Relaxed structures from a DFT study of cyclo[CCHCHCHCH] adsorbed on Si-terminated PtSi(011) (axes b < a < c)

They can include metastable forms and reference structures, such as a clean host or a free molecule. Learned potentials proposed many of the starting structures, and made any amorphous part.

A slab (C5H4Pt48Si48), relaxed in rev-vdW-DF2 with the first 48 atoms held:
105
Lattice="13.2958 0 0 -5.9615 11.8844 0 0 0 25" pbc="T T F"
Si 6.135 1.099 6
Si 12.101 1.52 6
Si 1.321 4.07 6
Si 7.286 4.491 6
Si -3.494 7.041 6
Si 2.472 7.462 6
Si 4.988 10.012 6
Si -2.342 10.433 6
Pt 3.877 0.831 6.859
Pt 8.06 2.352 6.859
Pt -0.938 3.802 6.859
Pt 3.245 5.323 6.859
Pt 7.544 6.773 6.859
Pt -1.569 8.294 6.859
Pt 2.729 9.744 6.859
Pt 6.912 11.265 6.859
Pt 10.164 0.376 7.21
Pt 1.167 1.826 7.21
Pt 5.35 3.347 7.21
Pt 9.648 4.797 7.21
Pt 0.535 6.318 7.21
Pt 4.834 7.768 7.21
Pt -4.279 9.289 7.21
Pt 0.019 10.739 7.21
Si 7.906 0.108 8.069
Si 10.422 2.658 8.069
Si 3.091 3.079 8.069
Si 5.607 5.629 8.069
Si -1.723 6.051 8.069
Si 0.793 8.601 8.069
Si 6.758 9.022 8.069
Si -4.021 11.572 8.069
Si 4.608 0.151 9.099
Si 7.124 2.701 9.099
Si -0.206 3.122 9.099
Si 2.31 5.672 9.099
Si 8.275 6.093 9.099
Si -2.505 8.643 9.099
Si 3.461 9.065 9.099
Si 5.977 11.615 9.099
Pt 0.567 0.984 9.958
Pt 4.866 2.433 9.958
Pt 9.049 3.955 9.958
Pt 0.051 5.405 9.958
Pt 4.234 6.926 9.958
Pt 8.533 8.376 9.958
Pt -0.58 9.897 9.958
Pt 3.719 11.347 9.958
Pt 2.131 3.473 10.241
Pt -3.288 10.849 10.23
Pt 6.962 0.472 10.257
Pt 11.172 1.962 10.259
Pt 6.354 4.93 10.298
Pt -2.676 6.419 10.267
Pt 1.545 7.908 10.265
Pt 5.809 9.391 10.273
Si 2.866 1.292 10.999
Si 8.943 1.641 11.13
Si -1.98 4.271 11.114
Si 4.125 4.617 11.138
Si 6.512 7.245 11.132
Si -0.683 7.574 11.128
Si 1.711 10.208 11.11
Si 7.789 10.545 11.157
Si -0.463 1.223 12.296
Si 5.552 1.648 12.276
Si 8.005 4.195 12.307
Si 0.718 4.636 12.268
Si 3.257 7.173 12.292
Si 9.182 7.591 12.305
Si -1.578 10.09 12.272
Si 4.413 10.569 12.302
Pt 1.543 2.426 12.895
Pt 3.607 0.393 13.024
Pt 10.011 5.399 13.034
Pt 0.41 11.325 13.007
Pt 10.532 0.986 13.069
Pt 0.924 6.92 13.055
Pt 5.232 8.401 13.063
Pt -3.924 9.894 13.096
Pt 7.834 1.905 13.216
Pt -1.242 3.409 13.19
Pt 5.671 3.886 13.19
Pt 3.035 4.894 13.236
Pt 7.217 6.347 13.218
Pt -1.797 7.832 13.212
Pt 2.445 9.335 13.193
Pt 6.728 10.865 13.298
Si 1.412 0.263 14.111
Si 3.66 2.674 14.127
Si 9.771 3.163 14.169
Si -0.998 5.689 14.163
Si 4.95 6.143 14.187
Si 7.486 8.655 14.183
Si 0.156 9.082 14.155
Si 2.652 11.621 14.164
C 3.368 1.533 15.593
C 1.983 0.944 15.877
H 1.21 1.678 16.159
C 4.268 0.801 16.347
H 5.351 0.93 16.319
C -3.722 11.772 16.877
C -2.381 11.688 17.125
H -4.505 11.159 17.321
H -1.895 10.97 17.784
